Relaxed structures: amorphous SiO2/HfO2 with an oxide layer of 50% Ca and 50% Gd

Each slab has the added oxide between SiO2 below and HfO2 above. Learned potentials melted, quenched and relaxed it. DFT then relaxed only its middle, for up to 12 steps.

A slab (Ca4Gd4Hf24O106Si24), relaxed in r2SCAN:
162
Lattice="10.5 0 0 0 10.5 0 0 0 29" pbc="T T F"
O 3.835 1.949 5.474
O 5.42 7.312 5.473
O 7.179 9.641 5.634
O 4.566 9.791 5.556
O 4.214 4.76 5.721
O 2.009 0.063 5.908
O 2.869 7.014 6.012
O 0.617 8.298 5.965
Si 5.799 8.831 6.039
O 9.753 10.49 5.966
Si 3.579 0.453 6.117
O 0.619 5.64 6.1
Si 4.319 6.324 6.216
O 7.817 1.751 6.323
Si 3.627 3.347 6.32
Si 8.202 0.136 6.446
O 2.006 3.444 6.498
Si 0.658 9.84 6.462
O 9.778 3.491 6.608
Si 1.352 7.005 6.56
Si 0.667 4.243 6.93
Si 8.435 2.931 7.308
O 5.976 8.555 7.632
O 3.978 0.544 7.695
O 4.425 3.103 7.716
O 7.401 4.099 7.831
O 4.625 6.351 7.819
O 8.092 10.269 8.041
O 0.725 9.852 8.071
O 1.272 7.04 8.194
O 0.771 4.534 8.529
Si 4.677 1.736 8.554
Si 5.634 7.336 8.645
O 8.822 2.155 8.675
O 6.238 1.427 8.878
Si 7.788 0.97 9.089
O 6.863 6.361 9.095
Si 7.216 4.777 9.313
Si 1.202 5.916 9.324
Si 1.138 9.931 9.663
O 4.705 7.87 9.85
O 1.829 0.829 10.049
O 4.039 2.028 9.991
O 8.606 4.371 10.107
O 2.611 6.104 10.122
O 2.107 8.709 10.161
O 6.082 4.15 10.303
O 10.486 6.319 10.315
O 7.855 0.501 10.626
Si 3.251 7.58 10.569
O 10.29 9.957 10.62
Si 3.023 1.345 11.06
O 9.754 2.021 11.397
Si 9.069 3.484 11.405
Si 9.28 0.423 11.472
O 3.783 0.092 11.737
Si 6.186 4.009 11.937
Si 10.211 6.192 11.883
O 3.57 7.588 12.13
O 2.521 2.353 12.221
O 7.691 3.31 12.293
O 9.964 4.576 12.254
O 5.169 2.913 12.526
O 6.391 5.469 12.613
O 8.969 6.926 12.566
Ca 5.748 0.615 12.656
O 1.014 6.762 12.682
O 8.857 10.292 12.87
Ca 2.658 9.395 13.33
Gd 4.918 6.922 13.807
Hf 3.491 3.116 13.851
O 2.014 4.584 13.944
Gd 8.214 5.135 14.008
Si 1.647 6.125 14.061
Gd 9.404 8.557 14.142
O 4.846 9.217 14.15
O 4.636 4.713 14.274
O 4.049 1.135 14.412
O 2.702 7.174 14.658
O 0.731 9.827 14.684
O 0.265 6.279 15.046
O 7.921 7.005 15.184
O 9.807 3.835 15.332
Si 4.788 10.426 15.275
O 6.299 0.313 15.601
O 7.045 3.998 15.554
O 3.532 3.274 15.991
O 4.976 6.569 16.012
Si 0.013 5.054 16.116
Hf 5.211 4.654 16.186
O 9.198 1.455 16.346
O 9.162 9.169 16.291
Hf 0.145 0.001 16.419
O 3.826 9.955 16.534
Hf 8.396 3.208 16.898
Ca 3.142 7.451 16.985
O 1.3 4.899 17.084
O 9.262 5.38 17.122
Hf 7.94 7.082 17.198
Gd 7.647 0.054 17.336
O 1.4 1.588 17.525
O 6.681 8.574 17.64
O 1.441 9.234 17.587
O 6.831 2.148 17.722
O 6.724 5.484 17.706
Hf 2.623 3.445 17.752
O 4.143 4.694 18.086
Hf 2.899 0.196 18.198
O 3.869 2 18.469
O 9.778 0.095 18.611
O 9.393 7.573 18.576
O 9.42 3.153 18.672
O 4.401 7.239 18.947
Ca 10.472 5.392 19.2
Hf 0.192 1.804 19.309
Hf 5.68 1.79 19.325
Hf 5.553 5.521 19.323
Hf 0.296 8.755 19.28
O 4.385 10.244 19.34
Hf 5.65 8.691 19.353
O 1.545 3.409 19.613
O 6.848 0.123 19.696
O 1.575 0.115 19.817
O 1.401 7.193 19.757
O 6.335 3.624 19.852
O 6.818 7.051 19.875
O 0.294 1.828 21.427
O 5.54 1.843 21.426
O 0.298 5.331 21.429
O 5.543 5.333 21.426
O 0.291 8.836 21.422
O 5.542 8.831 21.419
O 2.819 1.837 21.626
O 8.068 1.837 21.621
O 2.821 5.335 21.622
O 8.073 5.331 21.616
O 2.819 8.836 21.614
O 8.065 8.833 21.625
Hf 1.703 0.085 21.908
Hf 6.956 0.085 21.908
Hf 1.706 3.586 21.913
Hf 6.952 3.586 21.911
Hf 1.706 7.086 21.906
Hf 6.955 7.08 21.907
Hf 4.29 1.837 23.012
Hf 9.54 1.833 23.009
Hf 4.291 5.336 23.012
Hf 9.539 5.331 23.009
Hf 4.289 8.835 23.002
Hf 9.542 8.832 23.007
O 0.333 0.08 23.381
O 3.142 0.084 23.433
O 5.582 0.087 23.374
O 8.393 0.086 23.435
O 0.332 3.581 23.383
O 3.142 3.589 23.443
O 5.583 3.588 23.386
O 8.392 3.586 23.437
O 0.333 7.088 23.375
O 3.142 7.089 23.433
O 5.583 7.086 23.378
O 8.393 7.078 23.435

A slab (Ca4Gd4Hf24O106Si24), relaxed in r2SCAN:
162
Lattice="10.5 0 0 0 10.5 0 0 0 29" pbc="T T F"
O 3.696 0.195 5.248
O 1.957 2.213 5.286
O 0.95 10.071 5.335
O 6.264 9.827 5.449
O 7.103 7.134 5.622
O 8.821 9.131 5.631
Si 2.177 0.62 5.708
O 6.562 4.452 5.716
O 9.173 5.46 5.712
O 1.336 4.87 5.802
O 0.394 7.495 5.963
Si 5.102 0.3 6.105
O 3.919 3.954 6.061
Si 7.304 8.705 6.076
Si 10.387 9.056 6.119
O 5.554 1.892 6.224
Si 2.313 3.588 6.152
Si 7.601 5.665 6.159
Si 0.138 5.901 6.313
Si 5.445 3.518 6.519
O 2.238 0.575 7.317
O 4.855 10.169 7.589
O 2.057 3.175 7.7
O 6.982 8.707 7.69
O 10.259 9.547 7.662
O 7.612 5.646 7.781
O 0.058 5.784 7.927
O 5.776 3.847 8.109
Si 1.889 1.726 8.384
O 4.657 7.613 8.494
Si 5.565 8.991 8.455
O 2.158 6.961 8.694
O 0.335 1.472 8.781
Si 6.919 4.729 8.913
Si 10.296 10.442 8.99
Si 0.951 6.018 9.241
O 3.077 1.612 9.438
Si 3.466 7.318 9.568
O 7.742 3.587 9.659
O 6.397 5.89 9.927
O 1.589 4.707 9.971
O 6.109 8.826 10.025
O 0.146 6.834 10.348
O 8.13 1.082 10.393
O 3.191 8.677 10.4
O 10.419 9.88 10.444
O 5.64 2.097 10.486
O 3.739 6.04 10.556
Si 4.048 1.887 10.72
Si 7.261 2.388 10.694
Si 6.649 7.316 10.688
O 8.267 7.668 10.667
Si 2.782 4.817 11.104
O 3.519 3.351 11.264
O 3.835 0.476 11.507
Si 9.462 6.835 11.451
O 8.969 5.311 11.694
O 1.063 1.555 11.778
Si 3.151 9.532 11.785
Ca 7.789 9.819 11.765
Si 0.397 0.132 11.982
O 7.449 3.179 12.175
O 6.188 7.245 12.188
O 1.62 9.584 12.345
O 2.24 5.085 12.582
O 9.857 7.573 12.796
O 9.611 0.06 12.91
Si 8.539 4.252 12.862
O 3.984 8.723 12.906
O 6.527 0.621 12.988
Gd 1.452 3.101 13.294
O 9.752 3.359 13.416
Ca 5.577 5.65 13.557
O 4.039 1.797 13.795
Si 5.375 0.94 14.024
O 7.779 5.023 14.106
Ca 8.386 1.601 14.276
Si 4.145 8.64 14.513
Gd 0.393 7.513 14.686
O 5.003 9.999 14.906
O 5.031 7.375 15.004
O 2.647 8.536 15.146
O 6.106 1.713 15.31
O 1.888 2.934 15.353
O 0.084 5.426 15.478
O 4.729 4.803 15.644
O 8.111 0.052 15.829
O 8.957 7.495 15.809
Gd 4.012 2.705 15.923
O 0.345 9.474 15.993
Hf 8.673 5.444 16.06
O 8.561 3.466 16.436
Hf 6.239 0.146 16.757
Hf 5.007 6.31 16.801
Hf 9 9.197 16.873
Gd 0.892 3.872 17.051
Hf 1.942 9.002 17.07
O 4.35 0.814 17.275
O 6.915 6.109 17.261
O 3.795 7.989 17.466
O 0.907 7.455 17.613
O 7.04 9.017 17.599
O 3.027 3.251 17.804
O 10.37 2.155 17.897
O 9.456 5.455 18.108
O 7.038 1.252 18.173
Hf 8.312 2.731 18.303
O 4.251 5.681 18.607
O 1.978 10.356 18.562
O 9.589 9.936 18.698
Hf 3.756 0.908 19.21
O 7.333 4.15 19.236
O 1.508 4.835 19.188
Hf 7.493 6.046 19.291
Hf 0.38 6.454 19.292
Hf 0.281 0.912 19.376
Hf 4.015 7.834 19.428
Hf 3.396 4.056 19.491
O 4.746 9.704 19.503
Ca 7.305 9.863 19.709
O 4.839 2.495 19.762
O 9.025 7.24 19.937
O 5.874 7.27 19.919
O 9.116 1.953 20.011
O 2.087 2.066 19.974
O 2.095 7.504 19.973
O 0.286 0.759 21.57
O 3.783 0.76 21.569
O 7.287 0.76 21.569
O 0.287 6.009 21.567
O 3.79 6.01 21.569
O 7.292 6.01 21.565
O 0.29 3.288 21.767
O 3.791 3.287 21.769
O 7.293 3.288 21.766
O 0.29 8.537 21.763
O 3.79 8.539 21.763
O 7.289 8.538 21.76
Hf 5.539 7.426 22.048
Hf 9.039 7.426 22.048
Hf 2.039 2.176 22.054
Hf 5.542 2.177 22.053
Hf 9.04 2.175 22.055
Hf 2.04 7.426 22.05
Hf 0.29 4.761 23.155
Hf 3.791 4.761 23.155
Hf 7.293 4.765 23.153
Hf 0.288 10.012 23.153
Hf 3.788 10.013 23.153
Hf 7.288 10.01 23.152
O 2.037 0.807 23.527
O 5.537 0.808 23.525
O 9.038 0.808 23.53
O 2.041 6.057 23.523
O 5.542 6.058 23.522
O 9.04 6.061 23.526
O 2.039 3.615 23.583
O 5.543 3.618 23.579
O 9.041 3.619 23.58
O 2.039 8.866 23.575
O 5.54 8.866 23.576
O 9.037 8.867 23.572

A slab (Ca4Gd4Hf24O106Si24), relaxed in r2SCAN:
162
Lattice="10.5 0 0 0 10.5 0 0 0 29" pbc="T T F"
O 8.274 3.358 5.271
O 6.327 1.685 5.352
O 5.627 4.313 5.587
O 10.084 5.055 5.68
O 4.597 10.316 5.713
O 1.891 0.118 5.811
Si 6.782 3.162 5.843
O 0.167 2.249 5.986
Si 9.652 3.538 6.127
O 1.067 7.062 6.133
O 9.786 10.264 6.112
O 9.02 7.674 6.153
O 7.184 9.766 6.215
Si 5.993 0.391 6.28
O 3.303 5.57 6.428
O 3.271 8.268 6.352
Si 3.222 9.884 6.433
Si 0.534 0.724 6.515
Si 10.114 6.482 6.491
Si 8.67 9.215 6.643
Si 2.508 6.942 6.845
Si 4.653 4.762 6.852
O 6.888 3.154 7.471
O 4.352 3.371 7.689
O 9.363 3.619 7.71
O 5.704 0.952 7.804
O 5.41 5.811 7.818
O 3.261 10.345 7.985
O 0.81 0.624 8.144
O 9.987 6.098 8.083
Si 5.638 2.513 8.277
O 8.748 9.251 8.265
O 2.224 7.022 8.437
Si 9.175 4.836 8.749
O 6.569 7.898 8.762
Si 2.168 0.381 9.034
O 7.698 5.417 9.013
Si 6.348 6.304 9.018
O 2.338 4.546 9.431
O 2.582 1.875 9.542
Si 7.761 8.771 9.504
Si 1.713 6.004 9.556
O 5.852 2.632 9.859
O 10.015 4.479 10.068
O 1.8 9.947 10.266
Si 2.411 3.205 10.443
O 5.506 6.12 10.357
O 7.035 9.961 10.384
O 8.471 7.798 10.617
O 1.194 6.644 10.85
O 4.846 0.722 11.347
Si 5.162 2.355 11.317
O 3.793 3.267 11.316
O 1.192 3.35 11.441
O 4.962 8.577 11.399
Si 5.867 9.933 11.573
Si 5.284 7.001 11.701
Si 10.063 4.394 11.783
Si 1.18 10.166 11.758
O 8.763 5.447 11.889
Si 8.295 6.953 12.02
O 10.102 10.146 12.027
O 9.513 2.996 12.43
O 4.091 6.228 12.431
O 1.764 1.011 12.51
O 6.72 6.976 12.458
O 5.931 2.814 12.629
Ca 8.344 1.103 12.705
O 1.846 8.989 12.696
Gd 1.91 6.737 12.957
O 6.484 10.105 13.042
O 0.521 4.957 13.068
O 9.106 7.611 13.285
Hf 0.792 2.578 13.54
Ca 3.586 0.168 13.831
Gd 4.502 4.356 13.796
O 2.702 3.181 14.167
O 9.894 1.21 14.311
Gd 0.36 9.686 14.386
O 3.245 6.025 14.847
Si 8.734 7.415 14.894
O 4.107 8.679 14.932
O 1.501 7.744 15.055
O 1.852 0.588 15.256
O 7.167 7.143 15.304
O 6.243 4.306 15.352
Ca 6.431 9.363 15.435
O 4.426 1.765 15.536
Si 3.095 7.551 15.487
O 9.117 8.847 15.527
O 0.627 3.057 15.626
O 9.383 6.083 15.553
O 7.415 1.078 15.865
Ca 1.022 5.321 16.058
Hf 2.478 2.278 16.175
Hf 6.113 2.488 16.174
Gd 9.489 1.657 16.511
Hf 7.577 5.497 16.543
O 8.531 3.797 17.044
O 3.127 7.359 17.101
O 2.668 4.01 17.316
O 5.858 8.814 17.642
O 1.806 1.44 17.938
O 6.02 5.779 17.895
O 5.672 2.914 17.964
O 9.31 10.073 17.966
O 8.585 6.24 18.249
Hf 4.643 7.287 18.296
O 0.539 5.424 18.359
O 9.513 2.199 18.722
Hf 9.247 8.137 18.688
O 4.259 0.58 19.02
Hf 9.391 4.239 18.977
Hf 2.211 4.681 19.128
Hf 5.607 4.317 19.262
Hf 5.822 9.95 19.297
O 3.967 5.71 19.387
O 7.121 0.943 19.495
Hf 8.949 0.578 19.621
Hf 2.682 1.37 19.609
O 3.746 3.157 19.819
O 7.525 3.895 19.809
O 0.241 8.477 19.805
O 4.371 8.512 19.817
O 7.71 8.783 19.792
O 0.763 3.41 19.884
O 2.286 4.747 21.434
O 5.788 4.752 21.436
O 9.279 4.752 21.436
O 2.286 9.996 21.429
O 5.787 10 21.431
O 9.278 10.001 21.431
O 2.289 2.221 21.625
O 5.791 2.223 21.631
O 9.289 2.225 21.628
O 2.289 7.47 21.627
O 5.789 7.473 21.631
O 9.288 7.473 21.629
Hf 0.539 3.336 21.917
Hf 4.04 3.337 21.916
Hf 7.539 3.341 21.919
Hf 0.539 8.585 21.913
Hf 4.041 8.586 21.914
Hf 7.538 8.59 21.917
Hf 2.289 0.749 23.012
Hf 5.79 0.75 23.016
Hf 9.288 0.751 23.015
Hf 2.289 6 23.017
Hf 5.79 6.001 23.02
Hf 9.287 6.002 23.02
O 0.54 1.897 23.442
O 4.038 1.896 23.442
O 7.54 1.898 23.443
O 0.538 4.706 23.388
O 4.039 4.705 23.39
O 7.537 4.708 23.398
O 0.54 7.148 23.442
O 4.038 7.148 23.444
O 7.54 7.149 23.445
O 0.536 9.955 23.382
O 4.038 9.955 23.385
O 7.537 9.957 23.392

A slab (Ca4Gd4Hf24O106Si24), relaxed in r2SCAN:
162
Lattice="10.5 0 0 0 10.5 0 0 0 29" pbc="T T F"
O 10.432 10.447 5.117
O 2.629 0.649 5.217
O 0.204 5.222 5.215
O 7.85 9.579 5.24
O 2.8 4.302 5.334
O 0.784 2.546 5.395
O 5.471 4.987 5.446
O 8.093 5.905 5.405
O 6.049 7.687 5.599
O 9.876 7.841 5.568
O 5.212 10.276 5.613
Si 1.084 0.961 5.698
Si 1.238 4.073 5.796
Si 9.383 9.387 5.81
O 4.524 2.376 5.93
Si 6.55 6.152 5.913
Si 9.622 6.257 5.915
Si 4.257 4.004 6.029
Si 6.425 9.243 5.997
Si 4.026 0.804 6.086
O 1.032 0.646 7.286
O 1.184 4.244 7.408
O 9.28 9.691 7.415
O 6.723 6.075 7.507
O 9.85 6.064 7.534
O 3.598 0.367 7.619
O 4.113 4.438 7.587
O 6.734 9.429 7.6
Si 2.177 0.593 8.408
Si 0.467 5.274 8.428
Si 8.024 10.09 8.363
O 7.815 1.216 8.454
O 5.628 2.714 8.733
O 1.481 6.532 8.811
O 1.901 9.425 8.784
Si 4.654 3.991 9.035
Si 6.182 6.532 8.995
O 5.223 7.857 9.135
Si 7.033 2.216 9.485
Si 1.645 8.004 9.53
O 5.419 5.262 9.643
O 10.468 4.474 9.704
O 2.016 1.348 9.788
O 8.347 9.485 9.822
O 8.155 3.308 9.916
O 7.42 6.722 10.005
O 3.548 3.625 10.158
O 4.046 10.261 10.236
O 0.226 8.2 10.295
Si 4.402 8.635 10.325
O 3 7.822 10.456
Si 9.425 3.883 10.792
O 6.539 1.552 10.891
Si 9.426 8.929 10.904
Si 2.833 0.552 10.98
Si 7.858 6.505 11.546
O 8.784 5.161 11.599
O 5.369 8.704 11.625
Si 3.528 3.348 11.764
O 9.917 10.201 11.806
O 8.764 7.81 11.864
O 2.076 9.951 11.879
O 3.084 1.774 11.993
O 10.105 3.015 11.952
O 5.073 3.299 12.348
Si 6.106 2.021 12.399
O 2.605 4.206 12.711
O 6.93 6.304 12.842
Si 0.73 10.013 12.808
Si 5.742 9.633 12.913
O 5.233 0.701 12.953
O 7.301 9.615 13.232
O 7.301 2.408 13.364
O 0.456 8.704 13.65
O 0.848 0.876 13.658
Hf 0.852 3.099 13.77
Ca 8.837 0.77 13.925
Gd 8.563 4.482 13.952
O 0.293 4.973 13.973
O 4.976 8.886 14.139
Gd 7.253 7.736 14.524
Ca 3.143 0.697 14.583
O 9.659 2.719 14.835
Ca 3.843 4.598 14.841
Gd 0.499 6.949 14.901
O 2.432 2.784 14.997
O 8.825 6.474 15.15
O 2.694 6.434 15.477
O 2.622 9.321 15.61
O 7.36 4.345 15.744
O 5.717 6.55 15.748
Hf 4.094 7.934 15.693
O 7.933 0.192 15.967
Gd 7.684 2.424 16.704
O 5.451 8.793 17.042
O 3.518 0.757 17.225
O 3.601 4.563 17.194
Hf 7.223 5.801 17.159
O 0.587 7.649 17.151
O 0.815 0.655 17.262
Ca 2.24 2.64 17.308
O 0.854 4.514 17.281
O 8.057 7.829 17.342
O 3.19 7.829 17.548
Hf 7.233 9.723 17.532
Hf 2.22 9.725 17.592
Hf 2.203 6.022 17.68
O 6.358 1.106 17.912
O 6.499 4.043 18.022
O 9.151 2.525 18.326
O 8.911 5.742 18.411
Hf 9.785 7.732 18.599
O 8.919 9.774 18.717
Hf 10.199 4.239 18.838
Hf 4.683 0.839 18.911
Hf 10.236 0.827 18.863
Hf 4.771 4.473 18.881
O 6.123 6.365 18.912
Hf 4.715 7.905 18.91
O 3.991 2.661 19.165
O 3.547 6.122 19.216
O 3.571 9.657 19.206
O 0.825 6.125 19.289
O 0.893 9.517 19.313
O 0.976 2.538 19.362
O 6.148 9.53 19.379
O 10.28 4.357 20.935
O 5.047 4.579 20.948
O 5.038 7.801 20.907
O 10.151 7.759 20.93
O 10.26 0.772 21
O 5.094 0.89 21.11
O 2.36 4.394 21.113
O 2.282 7.856 21.053
O 2.299 0.738 21.199
Hf 1.459 2.602 21.34
Hf 6.286 9.551 21.346
O 7.554 4.095 21.402
Hf 1.252 6.056 21.359
Hf 1.171 9.552 21.423
Hf 6.495 5.921 21.53
O 7.53 7.947 21.573
O 7.605 0.462 21.998
Hf 6.406 2.4 22.488
Hf 3.769 7.829 22.468
Hf 9.133 4.28 22.586
Hf 3.889 4.53 22.622
Hf 9.191 7.622 22.624
Hf 3.821 0.643 22.72
Hf 9.366 0.943 22.719
O 3.045 2.607 22.791
O 0.13 2.606 22.866
O 10.439 6.032 22.928
O 5.118 6.359 22.904
O 5.064 9.366 22.916
O 7.999 5.972 23.047
O 2.626 6.147 22.957
O 2.515 9.489 23.029
O 10.037 9.517 23.072
O 8.217 2.552 23.428
O 5.577 3.885 23.408
O 5.347 1.333 23.728

A slab (Ca4Gd4Hf24O106Si24), relaxed in r2SCAN:
162
Lattice="10.5 0 0 0 10.5 0 0 0 29" pbc="T T F"
O 8.019 7.15 5.247
O 6.321 9.27 5.352
O 5.318 6.712 5.499
O 4.869 4.063 5.64
O 8.17 0.663 5.702
Si 6.573 7.713 5.825
O 5.598 1.404 5.874
O 0.346 6.641 5.894
Si 6.651 0.181 6.139
O 3.066 2.214 6.052
O 2.818 5.676 6.146
Si 4.449 5.534 6.239
O 0.367 1.914 6.29
Si 9.285 6.987 6.285
Si 4.62 2.615 6.372
O 8.524 3.012 6.471
Si 9.27 1.555 6.567
O 1.88 10.378 6.617
Si 1.857 1.486 6.849
Si 1.638 6.504 6.896
O 9.398 8.479 6.938
O 8.886 5.684 7.168
O 2.342 7.92 7.216
O 6.735 7.722 7.445
Si 8.494 4.187 7.584
O 6.513 10.289 7.737
O 4.791 5.529 7.835
O 9.37 0.597 7.891
Si 1.972 9.331 7.851
O 4.869 2.918 7.973
Si 9.541 9.507 8.194
O 7.057 4.287 8.284
O 2.27 1.735 8.437
O 1.124 5.967 8.363
O 9.59 3.572 8.612
Si 5.484 4.293 8.629
Si 6.81 8.898 8.555
O 0.569 9.319 8.687
O 3.149 9.835 8.843
Si 0.497 4.607 9.199
O 8.34 9.033 9.219
Si 2.785 0.795 9.642
O 1.903 3.927 9.841
O 5.885 8.734 9.888
O 4.76 4.303 10.075
O 3.786 1.887 10.32
O 10.083 5.285 10.316
Si 3.389 3.475 10.507
O 1.64 0.58 10.718
O 1.516 6.742 11.27
O 3.817 7.817 11.448
Si 5.186 8.652 11.401
Si 0.104 6.011 11.654
O 9.885 10.471 11.846
Gd 8.457 8.939 12.006
O 4.82 10.154 11.956
Si 0.949 0.113 12.104
O 3.355 3.727 12.111
O 9.596 7.195 12.072
Si 2.389 7.711 12.24
O 6.316 8.009 12.378
O 1.679 9.175 12.435
O 0.189 4.966 12.853
O 1.273 1.142 13.336
O 4.816 1.856 13.407
Si 4.827 0.228 13.509
Si 4.196 3.355 13.465
O 2.382 7.08 13.711
O 5.428 4.365 13.845
O 8.44 8.554 14.178
Gd 0.84 3.445 14.263
Ca 10.463 7.189 14.339
O 6.001 9.985 14.296
Hf 6.507 7.91 14.547
O 3.582 10.353 14.501
O 3.092 3.627 14.622
O 0.191 9.454 15.026
Hf 1.724 0.099 15.182
O 6.992 5.976 15.196
Si 6.17 4.576 15.329
O 4.676 7.68 15.286
Gd 3.252 5.984 15.447
O 0.937 5.427 15.457
O 8.151 0.804 15.74
O 9.752 2.926 15.734
O 7.117 3.307 15.691
O 1.501 1.873 15.942
Hf 8.959 9.471 16.08
Si 8.301 2.334 16.204
O 4.974 4.605 16.433
O 7.025 8.68 16.355
O 9.799 7.466 16.587
Gd 4.68 9.511 16.57
Ca 3.555 2.671 16.817
O 2.558 10.14 16.997
Hf 0.448 5.939 17.302
O 2.352 6.793 17.312
O 10.014 0.156 17.54
O 5.244 1.067 17.453
Ca 7.772 6.766 17.495
Hf 0.272 2.212 17.571
O 1.583 4.065 17.554
O 8.662 2.412 17.843
O 9.23 5.058 17.899
O 5.677 6.656 18.281
O 2.059 1.836 18.545
O 8.241 8.613 18.788
O 3.844 8.805 18.891
O 4.151 3.361 19.073
Hf 2.265 10.349 19.076
Hf 5.586 1.692 19.23
O 6.752 3.35 19.156
Hf 2.515 7.305 19.196
O 1.123 8.648 19.177
Hf 5.519 5.012 19.261
Hf 8.688 3.975 19.399
Hf 9.171 10.162 19.364
O 0.074 3.168 19.486
Hf 2.041 3.791 19.483
O 1.044 5.756 19.517
Ca 6.042 8.47 19.628
O 7.364 0.61 19.835
O 7.459 5.64 19.93
O 0.437 0.5 19.974
O 3.993 0.691 19.956
O 3.789 5.828 19.975
O 2.186 4.514 21.518
O 5.681 4.515 21.52
O 9.191 4.518 21.52
O 2.181 9.765 21.513
O 5.691 9.766 21.514
O 9.186 9.767 21.513
O 2.19 1.793 21.701
O 5.684 1.794 21.706
O 9.187 1.793 21.706
O 2.187 7.039 21.711
O 5.686 7.041 21.708
O 9.184 7.042 21.709
Hf 0.438 0.674 21.993
Hf 3.936 0.676 21.992
Hf 7.436 0.676 21.994
Hf 0.436 5.923 22.003
Hf 3.936 5.922 22.003
Hf 7.435 5.926 22
Hf 2.189 3.258 23.099
Hf 5.685 3.259 23.101
Hf 9.189 3.259 23.099
Hf 2.186 8.509 23.097
Hf 5.687 8.51 23.097
Hf 9.186 8.513 23.098
O 0.44 2.109 23.519
O 3.936 2.106 23.526
O 7.436 2.112 23.522
O 3.932 4.549 23.477
O 0.441 4.551 23.477
O 7.436 4.552 23.471
O 0.434 7.362 23.526
O 3.938 7.359 23.529
O 7.435 7.362 23.526
O 0.435 9.803 23.468
O 3.934 9.8 23.46
O 7.438 9.805 23.469

A slab (Ca4Gd4Hf24O106Si24), relaxed in r2SCAN:
162
Lattice="10.5 0 0 0 10.5 0 0 0 29" pbc="T T F"
O 5.676 0.878 5.17
O 5.989 3.707 5.302
O 4.788 8.552 5.386
O 7.83 5.786 5.578
O 5.156 6.067 5.933
O -0.001 6.681 6.025
Si 5.198 10.013 5.989
Si 5.959 2.256 6.052
Si 6.423 5.077 6.078
O 2.629 6.923 6.064
Si 4.192 7.309 6.292
O 2.158 2.069 6.447
O 1.403 4.589 6.442
Si 8.938 6.659 6.432
O 8.448 8.192 6.426
O 8.978 0.225 6.66
O 7.445 2.252 6.676
O 3.774 10.405 6.658
Si 1.363 6.176 6.765
O 10.113 2.678 6.968
O 6.44 9.789 7.01
Si 1.163 3.161 7.128
Si 3.377 1.341 7.242
O 4.737 2.256 7.152
Si 8.029 9.513 7.218
Si 8.837 1.728 7.273
O 6.666 4.734 7.672
O 8.926 6.031 7.943
O 4.245 7.67 7.89
O 1.363 6.406 8.393
O 6.693 7.176 8.513
Si 7.486 5.762 8.626
O 2.813 1.052 8.74
O 1.645 3.34 8.684
O 8.263 9.516 8.829
O 8.643 1.626 8.88
Si 5.213 7.354 9.13
Si 2.52 2.401 9.607
Si 8.268 0.32 9.84
O 3.928 3.228 9.778
O 4.801 5.846 9.807
Si 1.71 6.744 9.908
O 2.634 8.003 10.079
O 7.837 5.642 10.21
O 5.315 8.455 10.266
Si 3.913 4.722 10.552
O 2.374 5.373 10.643
O 6.964 0.655 10.703
O 0.368 7.027 10.81
O 9.488 0.016 10.931
O 1.793 2.18 11.022
O 6.547 3.713 11.061
Gd 5.48 2.004 11.516
Si 7.248 5.016 11.576
Gd 3.792 8.902 11.613
O 3.671 0.639 12.048
O 4.077 4.137 12.04
O 1.211 0.012 12.388
Si 2.219 1.306 12.358
Si 0.569 7.386 12.367
Si 10.113 10.168 12.357
O 6.344 6.044 12.5
O 8.5 4.562 12.573
O 10 8.557 12.827
O 2.033 7.796 12.859
O 0.219 5.965 13.131
Gd 2.199 4.477 13.182
O 4.946 8.165 13.48
O 9.44 0.345 13.648
O 2.165 2.296 13.598
O 6.179 2.405 13.602
Si 5.365 6.616 13.665
Si 9.494 5.072 13.758
Ca 8.457 2.299 13.882
O 3.894 5.91 13.914
O 10.169 3.748 14.372
O 8.712 5.925 14.847
Ca 2.891 8.441 14.836
Si 5.875 2.675 15.147
O 5.978 6.204 15.167
O 2.002 5.049 15.34
Gd 9.433 9.283 15.351
O 5.332 1.186 15.747
O 4.7 3.655 15.669
O 7.323 3.149 15.826
O 7.795 0.142 15.908
Hf 3.796 5.45 15.935
O 0.96 8.771 16.073
Hf 7.503 5.957 16.408
Ca 0.535 3.823 16.519
O 3.927 7.394 16.54
O 8.359 7.778 16.557
Si 6.457 0.474 16.669
O 9.137 4.9 17.6
O 3.12 4.702 17.742
O 5.952 9.813 17.728
O 6.578 1.658 17.847
O 9.771 2.219 17.783
O 6.482 4.638 17.85
Ca 4.664 3.112 18.007
O 6.443 7.228 18.041
O 2.938 9.772 17.953
O 9.749 9.826 17.999
Hf 8.052 3.083 18.145
Hf 1.11 8.681 18.061
Hf 4.449 8.258 18.276
Hf 8.307 8.255 18.53
O 2.411 7.32 18.72
O 10.179 7.318 18.658
O 1.34 1.675 19.319
Hf 10.007 0.828 19.363
O 4.527 1.525 19.518
Hf 2.928 5.566 19.52
Hf 9.704 5.563 19.51
Hf 2.846 0.459 19.591
Hf 6.288 0.474 19.59
Hf 6.291 5.753 19.551
O 8.129 1.626 19.691
O 4.597 6.837 19.687
O 8.098 4.248 19.935
O 1.036 4.764 19.886
O 8.073 6.778 19.875
O 1.063 9.686 19.94
O 4.632 4.37 19.996
O 4.65 9.534 20.006
O 7.809 9.556 19.955
O 2.819 0.278 21.629
O 6.319 0.281 21.63
O 9.811 0.282 21.631
O 2.82 5.527 21.629
O 6.317 5.531 21.628
O 9.811 5.532 21.629
O 2.824 3.002 21.821
O 6.324 3.004 21.826
O 9.823 3.006 21.826
O 2.824 8.252 21.822
O 6.324 8.255 21.827
O 9.822 8.256 21.826
Hf 1.073 4.118 22.113
Hf 4.573 4.119 22.113
Hf 8.072 4.121 22.116
Hf 1.074 9.368 22.113
Hf 4.574 9.369 22.114
Hf 8.072 9.372 22.118
Hf 2.824 1.532 23.213
Hf 6.323 1.534 23.216
Hf 9.822 1.536 23.215
Hf 2.824 6.782 23.211
Hf 6.324 6.782 23.215
Hf 9.822 6.785 23.214
O 1.07 0.239 23.583
O 4.574 0.239 23.586
O 8.069 0.242 23.59
O 1.076 2.68 23.639
O 4.571 2.681 23.64
O 8.074 2.684 23.642
O 1.07 5.489 23.581
O 4.573 5.488 23.584
O 8.068 5.492 23.588
O 1.076 7.93 23.639
O 4.573 7.93 23.64
O 8.075 7.933 23.642
